Relaxed point defects in Bi3SbSe3 (P21/m)

Each is one defect in a periodic cell, named by the atoms that it adds and removes. Nearby atoms may have rearranged, and its site needn't be the most stable one. Unless it was free, the lattice is the bulk crystal's, which may come from another functional.

One Se vacancy (Bi24Sb8Se23, charge +2), relaxed in r2SCAN+rVV10:
55
Lattice="8.7058 -8.4965 0.0593 -8.7058 -8.4965 -0.0593 -8.2777 0 -12.1667" pbc="T T T"
Bi -7.477 -15.931 -10.918
Sb -13.73 -9.566 -10.665
Se -9.321 -9.553 -10.666
Sb -5.026 -9.538 -10.652
Se -9.322 -5.317 -10.667
Sb -5.024 -5.33 -10.653
Se -9.292 -13.814 -10.626
Sb -5.022 -13.802 -10.605
Bi -11.635 -11.707 -10.585
Se -0.587 -9.553 -10.568
Bi -2.93 -11.658 -10.526
Bi -7.499 -7.434 -10.5
Bi -7.442 -11.668 -10.383
Bi -11.636 -7.435 -10.363
Bi -2.906 -7.435 -10.354
Bi -7.442 -3.202 -10.385
Se -7.331 -7.436 -7.689
Se -7.298 -11.615 -7.644
Bi -5.332 -9.467 -7.603
Bi -5.333 -5.402 -7.604
Se -7.297 -3.253 -7.645
Bi -5.157 -13.586 -7.542
Se -3.13 -11.768 -7.491
Se -11.903 -7.435 -7.528
Se -3.131 -7.434 -7.483
Se -3.13 -3.101 -7.49
Bi -5.158 -1.283 -7.541
Bi -3.035 -15.933 -4.604
Se -5.152 -13.831 -4.562
Bi -3.023 -11.656 -4.65
Se -9.71 -9.612 -4.597
Se -5.178 -9.554 -4.58
Bi -3.006 -7.436 -4.587
Se -5.178 -5.318 -4.581
Bi -3.023 -3.216 -4.647
Se -1.005 -13.757 -4.538
Se -1.008 -9.566 -4.523
Se 3.552 -9.538 -4.501
Se -1.008 -5.306 -4.522
Bi -5.323 -9.568 -1.857
Bi -5.323 -5.305 -1.856
Bi -0.892 -13.7 -1.848
Bi -0.814 -9.559 -1.777
Bi 3.368 -9.533 -1.759
Bi -0.814 -5.313 -1.775
Bi 3.371 -5.341 -1.761
Bi -0.89 -1.174 -1.847
Se 1.079 -11.681 -1.488
Se -7.611 -7.436 -1.542
Se 1.078 -7.436 -1.493
Se 1.081 -3.191 -1.488
Sb -3.234 -11.681 -1.433
Sb -3.217 -7.436 -1.384
Sb -3.235 -3.192 -1.429
Sb 5.519 -7.437 -1.332

One Sb vacancy (Bi24Sb7Se24, charge +3), loosely relaxed in r2SCAN+rVV10:
55
Lattice="8.7058 -8.4965 0.0593 -8.7058 -8.4965 -0.0593 -8.2777 0 -12.1667" pbc="T T T"
Se -9.332 -13.864 -10.797
Sb -4.984 -13.795 -10.686
Sb -13.692 -9.569 -10.746
Sb -5.05 -9.537 -10.721
Se -0.626 -9.498 -10.737
Sb -5.051 -5.33 -10.721
Se -9.334 -9.592 -10.627
Se -9.333 -5.276 -10.628
Bi -11.649 -7.433 -10.465
Bi -7.45 -15.93 -10.384
Bi -11.629 -11.707 -10.358
Bi -7.499 -11.675 -10.332
Bi -2.922 -11.656 -10.297
Bi -7.476 -7.434 -10.314
Bi -7.499 -3.192 -10.331
Bi -2.929 -7.433 -10.189
Se -7.361 -11.674 -7.616
Bi -5.349 -9.573 -7.569
Se -7.347 -7.435 -7.602
Se 1.349 -7.434 -7.61
Bi -5.35 -5.297 -7.569
Se -7.361 -3.195 -7.615
Bi -5.344 -13.795 -7.543
Se -3.199 -11.679 -7.518
Se -11.862 -7.435 -7.48
Se -3.172 -7.434 -7.527
Se -3.2 -3.19 -7.519
Bi -5.343 -1.074 -7.545
Bi -2.868 -15.934 -4.721
Se -9.583 -9.613 -4.68
Se -5.085 -13.852 -4.584
Se -0.877 -13.757 -4.619
Bi -2.958 -11.676 -4.596
Se -5.103 -9.545 -4.611
Bi -2.963 -7.438 -4.555
Se -5.102 -5.328 -4.611
Bi -2.958 -3.199 -4.597
Se -0.96 -9.548 -4.47
Se 3.622 -9.517 -4.527
Se -0.96 -5.326 -4.471
Bi -0.701 -13.774 -1.913
Bi -5.329 -5.262 -1.851
Bi -0.704 -1.098 -1.915
Bi 3.172 -9.657 -1.811
Bi -5.329 -9.611 -1.85
Bi 3.171 -5.214 -1.809
Bi -0.91 -9.533 -1.747
Se -7.555 -7.436 -1.683
Bi -0.911 -5.34 -1.748
Se 1.125 -11.624 -1.545
Se 1.016 -7.436 -1.504
Se 1.123 -3.245 -1.544
Sb -3.2 -11.836 -1.44
Sb -3.258 -7.436 -1.408
Sb -3.201 -3.035 -1.44

One Sb vacancy (Bi24Sb7Se24, charge -3), loosely relaxed in r2SCAN+rVV10:
55
Lattice="8.7058 -8.4965 0.0593 -8.7058 -8.4965 -0.0593 -8.2777 0 -12.1667" pbc="T T T"
Sb -4.932 -13.723 -10.668
Sb -13.647 -9.5 -10.716
Sb -4.891 -9.494 -10.671
Sb -4.913 -5.293 -10.672
Bi -11.518 -11.693 -10.573
Se -9.243 -9.479 -10.602
Se -0.47 -9.506 -10.637
Bi -2.799 -7.418 -10.597
Se -9.204 -5.275 -10.642
Bi -7.346 -15.888 -10.536
Se -9.203 -13.696 -10.519
Bi -11.556 -7.402 -10.504
Bi -7.337 -3.179 -10.515
Bi -7.381 -11.664 -10.401
Bi -2.823 -11.638 -10.42
Bi -7.373 -7.418 -10.402
Se -7.216 -3.16 -7.75
Se -7.19 -11.63 -7.659
Se -7.207 -7.403 -7.683
Se 1.507 -7.391 -7.659
Bi -5.206 -13.825 -7.58
Se -11.794 -7.4 -7.567
Bi -5.173 -5.29 -7.566
Bi -5.218 -1.045 -7.557
Se -3.031 -11.634 -7.51
Bi -5.143 -9.547 -7.533
Se -3.048 -7.381 -7.453
Se -3.061 -3.148 -7.506
Bi -3.124 -7.461 -4.668
Bi -3.087 -3.134 -4.656
Bi -2.948 -15.842 -4.611
Se -5.185 -13.8 -4.597
Se -1.029 -13.835 -4.589
Bi -2.884 -11.87 -4.645
Se -9.742 -9.518 -4.624
Se -5.231 -9.458 -4.582
Se -5.203 -5.269 -4.568
Se -1.067 -9.564 -4.477
Se 3.475 -9.57 -4.521
Se -1.079 -5.269 -4.535
Bi -5.452 -9.658 -1.766
Bi 3.189 -5.425 -1.769
Bi -5.674 -5.33 -1.789
Bi -1.048 -5.262 -1.824
Bi -1.077 -0.948 -1.805
Bi -1.102 -9.595 -1.744
Bi 3.132 -9.563 -1.733
Sb -3.16 -11.747 -1.451
Se 1.222 -11.531 -1.493
Se -7.439 -7.37 -1.494
Se 1.241 -7.435 -1.5
Se 1.276 -3.182 -1.491
Bi -2.536 -15.216 -1.413
Sb -3.209 -7.334 -1.419
Sb -3.123 -3.102 -1.433

One Sb vacancy (Bi24Sb7Se24, charge +1), loosely relaxed in r2SCAN+rVV10:
55
Lattice="8.7058 -8.4965 0.0593 -8.7058 -8.4965 -0.0593 -8.2777 0 -12.1667" pbc="T T T"
Sb -13.688 -9.56 -10.778
Se -9.292 -13.839 -10.745
Sb -4.983 -13.805 -10.719
Se -9.313 -9.576 -10.668
Sb -5.04 -9.547 -10.715
Se -0.584 -9.526 -10.688
Se -9.314 -5.285 -10.67
Sb -5.037 -5.316 -10.717
Bi -7.439 -15.932 -10.361
Bi -11.638 -11.696 -10.383
Bi -7.477 -11.695 -10.416
Bi -7.472 -7.434 -10.356
Bi -7.479 -3.171 -10.407
Bi -2.933 -11.668 -10.327
Bi -11.66 -7.435 -10.343
Bi -2.965 -7.433 -10.305
Se -7.325 -11.671 -7.689
Se -7.328 -3.2 -7.682
Se -3.133 -11.686 -7.554
Bi -5.293 -9.575 -7.555
Se -7.299 -7.435 -7.627
Se -3.128 -7.435 -7.634
Se 1.386 -7.433 -7.589
Bi -5.295 -5.298 -7.555
Se -3.135 -3.184 -7.554
Bi -5.293 -13.792 -7.496
Se -11.891 -7.436 -7.472
Bi -5.297 -1.08 -7.496
Bi -2.943 -15.94 -4.575
Se -5.128 -13.763 -4.629
Bi -2.983 -11.693 -4.579
Se -5.075 -9.561 -4.609
Se 3.569 -9.607 -4.576
Se -9.648 -9.501 -4.634
Se -5.082 -5.315 -4.613
Bi -2.993 -3.182 -4.583
Se -0.943 -13.883 -4.546
Se -0.95 -9.548 -4.464
Bi -2.947 -7.435 -4.528
Se -0.952 -5.316 -4.466
Bi -1.026 -0.67 -1.867
Bi -1.074 -14.271 -1.847
Bi -5.353 -9.592 -1.77
Bi -5.371 -5.282 -1.774
Bi -0.897 -9.571 -1.738
Bi 3.121 -9.637 -1.732
Bi -0.901 -5.289 -1.739
Bi 3.121 -5.221 -1.733
Se 1.204 -11.563 -1.605
Se -7.442 -7.432 -1.641
Se 1.188 -3.275 -1.608
Sb -3.124 -11.851 -1.485
Sb -3.222 -7.425 -1.451
Se 1.061 -7.422 -1.517
Sb -3.142 -3.021 -1.489

One Sb vacancy (Bi24Sb7Se24, charge -1), loosely relaxed in r2SCAN+rVV10:
55
Lattice="8.7058 -8.4965 0.0593 -8.7058 -8.4965 -0.0593 -8.2777 0 -12.1667" pbc="T T T"
Sb -5.005 -13.8 -10.757
Sb -13.696 -9.528 -10.796
Sb -5.063 -5.308 -10.827
Se -9.338 -13.84 -10.7
Sb -5.084 -9.531 -10.745
Se -9.348 -9.557 -10.63
Se -0.614 -9.513 -10.579
Se -9.341 -5.245 -10.641
Bi -11.655 -11.703 -10.456
Bi -7.468 -11.714 -10.495
Bi -7.461 -15.92 -10.379
Bi -2.957 -11.658 -10.386
Bi -7.49 -7.424 -10.386
Bi -7.46 -3.136 -10.428
Bi -11.645 -7.425 -10.278
Bi -3.007 -7.416 -10.346
Se -7.246 -11.688 -7.695
Se -7.258 -7.424 -7.657
Se -3.075 -7.445 -7.678
Se -7.233 -3.196 -7.668
Se -3.098 -11.675 -7.589
Se 1.439 -7.434 -7.577
Bi -5.226 -5.316 -7.554
Se -3.08 -3.18 -7.599
Bi -5.246 -13.825 -7.46
Bi -5.268 -9.597 -7.538
Se -11.809 -7.427 -7.55
Bi -5.233 -1.066 -7.472
Se -5.094 -9.53 -4.661
Se -5.095 -5.281 -4.711
Se -5.091 -13.834 -4.62
Se -0.898 -13.777 -4.573
Bi -3.035 -11.675 -4.612
Se -9.606 -9.542 -4.601
Se 3.622 -9.481 -4.586
Bi -3.018 -3.141 -4.612
Se -0.988 -9.589 -4.461
Bi -2.915 -7.416 -4.522
Se -0.965 -5.241 -4.484
Bi -2.8 -15.875 -4.409
Bi -1.153 -14.268 -1.912
Bi -5.446 -5.273 -1.772
Bi -0.859 -0.958 -1.809
Bi -1.019 -9.795 -1.698
Bi -5.355 -9.646 -1.743
Bi 3.135 -9.372 -1.663
Bi 3.408 -6.054 -1.653
Bi -0.932 -5.151 -1.739
Se -7.537 -7.386 -1.578
Sb -3.215 -11.814 -1.525
Se 1.067 -11.628 -1.462
Sb -3.214 -7.341 -1.515
Se 0.933 -7.335 -1.498
Sb -3.28 -3.016 -1.519
Se 1.036 -2.999 -1.491

One Bi vacancy (Bi23Sb8Se24, charge -3), relaxed in r2SCAN+rVV10:
55
Lattice="8.7058 -8.4965 0.0593 -8.7058 -8.4965 -0.0593 -8.2777 0 -12.1667" pbc="T T T"
Se -9.369 -9.592 -10.757
Se -9.369 -5.278 -10.756
Sb -5.003 -13.912 -10.682
Se -9.339 -13.798 -10.709
Se -0.633 -9.57 -10.651
Sb -13.709 -9.455 -10.741
Sb -5.068 -9.535 -10.679
Sb -5.066 -5.335 -10.677
Bi -7.288 -11.8 -10.486
Bi -7.289 -3.072 -10.488
Bi -7.446 -15.933 -10.426
Bi -2.918 -11.782 -10.376
Bi -11.622 -11.584 -10.434
Bi -7.58 -7.435 -10.411
Bi -2.92 -7.437 -10.322
Se -7.279 -11.709 -7.718
Se -7.352 -7.437 -7.65
Se -7.279 -3.164 -7.72
Bi -5.224 -13.846 -7.615
Bi -5.311 -9.55 -7.578
Se -11.821 -7.436 -7.574
Se 1.418 -7.437 -7.623
Bi -5.311 -5.328 -7.578
Bi -5.225 -1.029 -7.614
Se -3.127 -11.667 -7.545
Se -3.21 -7.437 -7.513
Se -3.127 -3.205 -7.544
Bi -3.074 -15.931 -4.763
Se -5.188 -13.829 -4.632
Se -1.02 -13.782 -4.559
Bi -3.015 -11.637 -4.605
Se -9.727 -9.587 -4.619
Se -5.182 -9.545 -4.577
Se 3.517 -9.537 -4.572
Se -5.184 -5.328 -4.577
Bi -3.017 -3.236 -4.604
Se -1.021 -9.571 -4.476
Se -1.022 -5.3 -4.477
Bi -3.024 -7.436 -4.413
Bi -0.826 -13.821 -1.822
Bi -0.827 -1.055 -1.823
Bi -0.807 -9.578 -1.665
Bi -5.292 -9.517 -1.733
Bi 3.416 -9.525 -1.746
Bi -5.294 -5.357 -1.733
Bi 3.416 -5.35 -1.745
Bi -0.806 -5.297 -1.666
Se 1.082 -11.7 -1.552
Se -7.633 -7.438 -1.626
Se 1.082 -3.172 -1.554
Sb -3.225 -11.694 -1.466
Se 1.058 -7.437 -1.543
Sb -3.226 -3.181 -1.466
Sb -3.18 -7.435 -1.301
Sb 5.5 -7.437 -1.313

One interstitial Se atom (Bi24Sb8Se25, charge -2), relaxed in r2SCAN+rVV10:
57
Lattice="8.7058 -8.4965 0.0593 -8.7058 -8.4965 -0.0593 -8.2777 0 -12.1667" pbc="T T T"
Se -9.154 -9.559 -11.355
Se -9.279 -13.857 -10.734
Se -0.622 -9.556 -10.655
Se -9.278 -5.258 -10.734
Sb -4.97 -13.904 -10.578
Bi -7.272 -11.753 -10.649
Sb -13.533 -9.558 -10.643
Sb -5.017 -9.558 -10.639
Bi -7.272 -7.364 -10.648
Sb -4.972 -5.21 -10.581
Bi -7.358 -15.973 -10.463
Bi -7.36 -3.141 -10.463
Bi -2.891 -11.76 -10.248
Bi -2.893 -7.354 -10.248
Bi -11.202 -11.404 -9.875
Bi -11.2 -7.713 -9.873
Se -10.137 -9.559 -8.169
Se -7.604 -11.612 -7.9
Se -7.606 -7.502 -7.9
Se -7.424 -3.092 -7.707
Bi -5.541 -13.646 -7.556
Bi -5.576 -9.556 -7.577
Se 1.285 -7.523 -7.648
Bi -5.544 -5.465 -7.557
Se -3.413 -11.626 -7.5
Se -3.416 -7.486 -7.499
Bi -5.436 -1.061 -7.507
Se -12.18 -7.061 -7.398
Se -3.475 -3.557 -7.339
Se -1.101 -9.558 -4.884
Se -9.742 -9.557 -4.581
Bi -3.063 -15.911 -4.512
Se -5.201 -13.808 -4.513
Se -1.023 -13.819 -4.541
Bi -3.042 -11.648 -4.514
Se -5.201 -9.557 -4.524
Se 3.521 -9.557 -4.505
Bi -3.041 -7.468 -4.512
Se -5.2 -5.308 -4.513
Se -1.024 -5.298 -4.542
Bi -3.065 -3.204 -4.513
Bi -0.689 -9.559 -2.06
Bi -0.742 -13.824 -1.813
Bi -0.744 -5.292 -1.814
Bi -0.77 -1.062 -1.785
Se 1.186 -11.747 -1.689
Bi -5.19 -9.557 -1.693
Bi 3.458 -9.557 -1.665
Se 1.185 -7.368 -1.689
Bi -5.196 -5.356 -1.736
Bi 3.508 -5.265 -1.678
Se -7.554 -7.462 -1.593
Se 1.152 -3.157 -1.534
Sb -3.049 -11.649 -1.38
Sb -3.047 -7.468 -1.376
Sb 5.543 -7.437 -1.283
Sb -3.164 -3.183 -1.344

One interstitial Sb atom (Bi24Sb9Se24, charge +1), relaxed in r2SCAN+rVV10:
57
Lattice="8.7058 -8.4965 0.0593 -8.7058 -8.4965 -0.0593 -8.2777 0 -12.1667" pbc="T T T"
Sb -13.68 -9.532 -10.755
Se -9.317 -5.192 -10.839
Sb -5.128 -13.74 -10.747
Sb -11.674 -11.623 -10.659
Sb -5.151 -9.533 -10.693
Se -0.662 -9.543 -10.675
Se -9.332 -9.383 -10.73
Sb -4.969 -5.182 -10.73
Bi -7.496 -15.953 -10.618
Se -9.372 -13.85 -10.582
Bi -7.559 -11.577 -10.569
Bi -7.462 -7.354 -10.566
Bi -2.992 -7.397 -10.55
Bi -11.692 -7.344 -10.477
Bi -7.447 -3.068 -10.507
Bi -3.053 -11.62 -10.439
Se -7.317 -7.29 -7.772
Se -7.436 -11.7 -7.738
Se 1.387 -7.438 -7.707
Se -7.291 -3.105 -7.746
Bi -5.273 -13.738 -7.644
Se -3.245 -11.62 -7.554
Bi -5.375 -9.434 -7.618
Se -3.103 -7.368 -7.592
Se -11.885 -7.314 -7.62
Bi -5.348 -5.227 -7.637
Se -2.932 -3.201 -7.632
Bi -5.366 -0.916 -7.619
Bi -0.97 -5.156 -7.427
Bi -3.058 -15.843 -4.672
Bi -3.073 -11.624 -4.685
Se -9.761 -9.512 -4.669
Se -5.235 -5.25 -4.678
Se -5.185 -13.735 -4.642
Se -5.208 -9.497 -4.627
Se -1.059 -9.48 -4.569
Se 3.487 -9.496 -4.586
Bi -3.121 -7.42 -4.618
Se -1.078 -5.247 -4.595
Bi -3.146 -3.088 -4.636
Se -1.034 -13.739 -4.54
Bi -5.375 -5.225 -1.912
Bi -0.872 -1.01 -1.894
Bi -0.854 -13.742 -1.831
Bi -5.336 -9.458 -1.821
Bi -0.845 -9.459 -1.837
Bi 3.333 -9.474 -1.779
Bi 3.354 -5.219 -1.799
Se -7.661 -7.427 -1.574
Se 1.063 -7.296 -1.566
Bi -0.816 -5.194 -1.648
Se 1.047 -3.099 -1.58
Sb -3.181 -11.603 -1.463
Se 1.025 -11.6 -1.493
Sb 5.467 -7.351 -1.451
Sb -3.248 -7.32 -1.487
Sb -3.282 -3.122 -1.511

One interstitial Sb atom (Bi24Sb9Se24, charge +3), relaxed in r2SCAN+rVV10:
57
Lattice="8.7058 -8.4965 0.0593 -8.7058 -8.4965 -0.0593 -8.2777 0 -12.1667" pbc="T T T"
Sb -13.798 -9.559 -10.793
Se -0.603 -9.559 -10.751
Se -9.354 -13.817 -10.676
Sb -5.07 -13.796 -10.69
Sb -5.071 -9.558 -10.716
Se -9.355 -5.299 -10.675
Sb -5.072 -5.32 -10.689
Bi -11.694 -11.673 -10.569
Bi -7.511 -11.698 -10.556
Se -9.355 -9.558 -10.634
Bi -11.694 -7.446 -10.568
Bi -7.511 -7.419 -10.556
Bi -7.469 -15.866 -10.458
Bi -7.467 -3.252 -10.456
Bi -2.984 -11.694 -10.381
Bi -2.985 -7.423 -10.378
Se -7.352 -11.69 -7.697
Se -7.352 -7.431 -7.697
Se -7.352 -3.18 -7.684
Bi -5.259 -9.562 -7.607
Se -11.683 -7.551 -7.594
Se 1.353 -7.443 -7.627
Bi -5.437 -1.064 -7.622
Bi -5.459 -13.691 -7.536
Se -3.201 -11.693 -7.549
Se -3.202 -7.428 -7.547
Bi -5.458 -5.43 -7.537
Se -2.975 -3.068 -7.536
Sb -9.938 -9.556 -7.342
Se -9.764 -9.558 -4.694
Bi -3.105 -15.862 -4.567
Se -5.17 -13.804 -4.627
Se -1.002 -13.803 -4.555
Bi -3.001 -11.669 -4.645
Se -5.139 -9.559 -4.648
Se -0.965 -9.559 -4.575
Se 3.542 -9.559 -4.578
Bi -3.002 -7.449 -4.643
Se -5.17 -5.313 -4.628
Se -1.001 -5.315 -4.554
Bi -3.103 -3.257 -4.57
Bi -5.372 -9.56 -1.912
Bi -0.828 -9.56 -1.866
Bi -0.846 -13.81 -1.84
Bi 3.362 -9.56 -1.833
Bi -5.361 -5.317 -1.802
Bi -0.847 -5.311 -1.838
Bi 3.344 -5.307 -1.741
Se -7.639 -7.426 -1.567
Sb -3.237 -11.677 -1.493
Se 1.053 -11.672 -1.486
Sb -3.238 -7.446 -1.491
Se 1.052 -7.448 -1.485
Sb -3.22 -3.183 -1.476
Se 1.067 -3.196 -1.506
Bi -0.798 -1.063 -1.489
Sb 5.487 -7.442 -1.412

One interstitial Sb atom (Bi24Sb9Se24, charge -1), loosely relaxed in r2SCAN+rVV10:
57
Lattice="8.7058 -8.4965 0.0593 -8.7058 -8.4965 -0.0593 -8.2777 0 -12.1667" pbc="T T T"
Se -8.858 -13.738 -11.166
Bi -7.132 -15.969 -10.795
Bi -7.158 -11.475 -10.807
Se -9.33 -5.231 -10.822
Sb -4.933 -13.722 -10.712
Sb -13.598 -9.613 -10.72
Se -9.418 -9.621 -10.724
Sb -4.921 -9.371 -10.675
Se -0.642 -9.368 -10.718
Sb -5.022 -5.241 -10.679
Bi -7.343 -7.377 -10.534
Bi -7.309 -3.123 -10.549
Bi -11.49 -7.458 -10.405
Bi -2.793 -11.507 -10.3
Sb -11.43 -11.749 -10.155
Bi -2.651 -7.243 -10.19
Bi -0.994 -5.202 -8.506
Se -7.476 -11.667 -7.985
Se 1.216 -7.256 -7.927
Se -7.44 -7.349 -7.766
Se -7.445 -3.131 -7.782
Bi -5.419 -13.719 -7.659
Se -3.268 -11.588 -7.555
Bi -5.431 -9.514 -7.609
Se -12.001 -7.37 -7.617
Bi -5.525 -5.243 -7.577
Bi -5.461 -0.928 -7.614
Se -3.369 -7.51 -7.464
Se -3.383 -2.938 -7.535
Se -1.134 -13.734 -4.797
Bi -3.175 -15.874 -4.605
Se -5.304 -13.748 -4.624
Se -9.86 -9.521 -4.633
Se -5.315 -9.53 -4.591
Se -1.164 -9.465 -4.552
Bi -3.198 -7.378 -4.575
Se -5.338 -5.24 -4.624
Se -1.187 -5.244 -4.593
Bi -3.193 -11.603 -4.549
Se 3.4 -9.451 -4.535
Bi -3.175 -3.106 -4.547
Bi -0.796 -13.737 -2.134
Bi -0.9 -9.465 -1.813
Se -7.614 -7.441 -1.802
Bi -5.393 -5.238 -1.785
Bi -0.877 -5.241 -1.79
Bi -0.883 -1.008 -1.824
Se 1.095 -11.53 -1.735
Bi -5.313 -9.563 -1.738
Bi 3.383 -9.404 -1.697
Bi 3.365 -5.24 -1.732
Se 1.027 -7.354 -1.605
Se 1.032 -3.14 -1.62
Sb -3.282 -3.114 -1.451
Sb -3.166 -11.693 -1.389
Sb -3.283 -7.361 -1.423
Sb 5.55 -7.288 -1.376

One interstitial Sb atom (Bi24Sb9Se24, charge -3), loosely relaxed in r2SCAN+rVV10:
57
Lattice="8.7058 -8.4965 0.0593 -8.7058 -8.4965 -0.0593 -8.2777 0 -12.1667" pbc="T T T"
Sb -0.253 -9.744 -11.145
Se -9.202 -13.637 -10.791
Sb -13.664 -9.529 -10.796
Se -9.244 -9.525 -10.789
Se -9.105 -5.433 -10.803
Bi -7.206 -15.883 -10.673
Sb -4.908 -13.749 -10.681
Sb -4.675 -9.599 -10.676
Sb -4.703 -5.534 -10.683
Bi -7.208 -7.51 -10.56
Bi -7.088 -3.409 -10.598
Bi -11.464 -11.729 -10.481
Bi -7.259 -11.615 -10.539
Bi -11.508 -7.415 -10.442
Bi -2.518 -7.571 -10.193
Bi -2.643 -11.732 -10.055
Se -1.065 -9.711 -8.704
Se 1.249 -7.549 -7.856
Se -7.332 -3.271 -7.851
Se -7.307 -11.555 -7.776
Se -7.217 -7.5 -7.779
Bi -5.467 -13.898 -7.62
Se -12.012 -7.448 -7.637
Bi -5.239 -5.26 -7.592
Se -3.185 -3.13 -7.609
Bi -5.37 -1.086 -7.594
Bi -5.254 -9.537 -7.544
Se -3.289 -12.017 -7.39
Se -3.136 -7.289 -7.427
Se -9.762 -9.554 -4.971
Bi -3.101 -15.863 -4.606
Se -5.227 -13.864 -4.58
Bi -3.136 -11.662 -4.559
Se -5.267 -9.528 -4.645
Se -1.134 -9.518 -4.604
Se 3.518 -9.545 -4.565
Bi -3.131 -7.389 -4.598
Se -1.048 -5.355 -4.581
Se -5.247 -5.211 -4.613
Bi -3.077 -3.192 -4.622
Se -1.085 -13.714 -4.538
Bi -0.827 -0.947 -2.231
Bi -0.864 -13.679 -1.77
Bi -0.881 -9.499 -1.846
Se -7.601 -7.339 -1.751
Bi -0.802 -5.322 -1.825
Bi -5.331 -5.167 -1.781
Bi 3.451 -9.527 -1.658
Bi -5.411 -9.433 -1.726
Bi 3.347 -5.254 -1.683
Se 1.094 -11.569 -1.609
Se 1.177 -7.475 -1.608
Se 1.226 -3.317 -1.631
Sb -3.061 -3.158 -1.512
Sb -3.247 -11.596 -1.444
Sb 5.666 -7.461 -1.443
Sb -3.27 -7.364 -1.436

One interstitial Sb atom (Bi24Sb9Se24, charge +2, atomic moments summing to 0.7 μB), relaxed in r2SCAN+rVV10:
57
Lattice="8.7058 -8.4965 0.0593 -8.7058 -8.4965 -0.0593 -8.2777 0 -12.1667" pbc="T T T"
Sb -13.712 -9.523 -10.759
Se -9.312 -5.21 -10.849
Sb -5.104 -13.744 -10.736
Sb -11.736 -11.621 -10.657
Sb -5.131 -9.526 -10.694
Se -0.656 -9.524 -10.66
Se -9.348 -9.434 -10.696
Sb -5.013 -5.192 -10.736
Bi -7.52 -15.914 -10.609
Se -9.385 -13.809 -10.557
Bi -7.536 -11.582 -10.557
Bi -11.694 -7.361 -10.485
Bi -7.492 -7.393 -10.543
Bi -3.008 -7.379 -10.544
Bi -7.47 -3.066 -10.503
Bi -3.031 -11.613 -10.446
Se -7.332 -7.301 -7.754
Se -7.412 -11.677 -7.728
Se 1.373 -7.409 -7.696
Bi -5.375 -5.229 -7.653
Se -7.313 -3.109 -7.738
Bi -5.263 -13.735 -7.644
Se -3.24 -11.599 -7.553
Bi -5.381 -9.446 -7.606
Se -3.09 -7.351 -7.584
Se -11.896 -7.344 -7.624
Se -2.948 -3.191 -7.615
Bi -5.404 -0.903 -7.611
Bi -0.997 -5.153 -7.417
Bi -3.041 -15.849 -4.683
Bi -3.065 -11.616 -4.698
Se -9.739 -9.497 -4.667
Se -5.204 -5.243 -4.667
Se -5.178 -13.741 -4.65
Se -1.015 -13.732 -4.583
Se -5.196 -9.488 -4.633
Se -1.045 -9.494 -4.574
Se 3.507 -9.503 -4.591
Bi -3.106 -7.411 -4.624
Se -1.057 -5.248 -4.59
Bi -3.116 -3.079 -4.643
Bi -0.848 -13.727 -1.89
Bi -0.853 -9.476 -1.853
Bi -5.354 -5.23 -1.917
Bi -0.859 -0.999 -1.892
Bi -5.346 -9.461 -1.837
Bi 3.344 -9.479 -1.794
Bi 3.342 -5.235 -1.84
Se -7.664 -7.386 -1.572
Se 1.061 -7.342 -1.55
Bi -0.795 -5.208 -1.633
Se 1.06 -3.099 -1.563
Sb -3.22 -11.613 -1.465
Se 1.035 -11.62 -1.501
Sb 5.466 -7.359 -1.451
Sb -3.231 -7.337 -1.487
Sb -3.25 -3.121 -1.5

One interstitial Sb atom (Bi24Sb9Se24, charge -2, atomic moments summing to 0.7 μB), loosely relaxed in r2SCAN+rVV10:
57
Lattice="8.7058 -8.4965 0.0593 -8.7058 -8.4965 -0.0593 -8.2777 0 -12.1667" pbc="T T T"
Sb -0.358 -9.578 -11.117
Se -9.176 -13.769 -10.837
Sb -13.64 -9.564 -10.764
Se -9.221 -9.55 -10.809
Se -9.173 -5.355 -10.829
Bi -7.217 -15.814 -10.653
Sb -4.862 -13.695 -10.66
Sb -4.806 -9.563 -10.67
Sb -4.842 -5.434 -10.665
Bi -7.344 -11.657 -10.555
Bi -7.214 -3.322 -10.642
Bi -7.331 -7.463 -10.55
Bi -11.567 -11.724 -10.402
Bi -11.576 -7.4 -10.402
Bi -2.71 -11.628 -10.081
Bi -2.704 -7.502 -10.099
Se -1.153 -9.579 -8.671
Se -7.446 -3.176 -7.896
Se -7.38 -11.637 -7.794
Se -7.366 -7.476 -7.787
Se 1.241 -7.472 -7.849
Bi -5.431 -13.889 -7.601
Bi -5.387 -9.561 -7.575
Se -12.004 -7.461 -7.612
Bi -5.399 -5.242 -7.604
Se -3.281 -3.154 -7.553
Bi -5.427 -1.066 -7.607
Se -3.351 -11.878 -7.393
Se -3.327 -7.265 -7.396
Se -9.753 -9.554 -4.959
Bi -3.085 -15.888 -4.601
Se -5.169 -13.811 -4.572
Se -1.01 -13.791 -4.602
Bi -3.039 -11.674 -4.562
Se -5.154 -9.552 -4.601
Se 3.526 -9.555 -4.558
Se -1.008 -9.548 -4.602
Bi -3.045 -7.425 -4.568
Se -5.173 -5.293 -4.582
Se -1.008 -5.316 -4.602
Bi -3.081 -3.217 -4.597
Bi -0.693 -1.048 -2.239
Bi -0.729 -13.793 -1.873
Bi -0.731 -9.553 -1.856
Bi -0.726 -5.308 -1.873
Bi -5.209 -9.553 -1.754
Se -7.513 -7.416 -1.786
Bi -5.204 -5.278 -1.762
Bi 3.51 -9.558 -1.736
Bi 3.501 -5.326 -1.703
Se 1.195 -3.205 -1.717
Se 1.183 -11.66 -1.618
Se 1.189 -7.444 -1.62
Sb -3.054 -3.156 -1.47
Sb -3.111 -11.683 -1.409
Sb 5.658 -7.464 -1.413
Sb -3.117 -7.425 -1.407
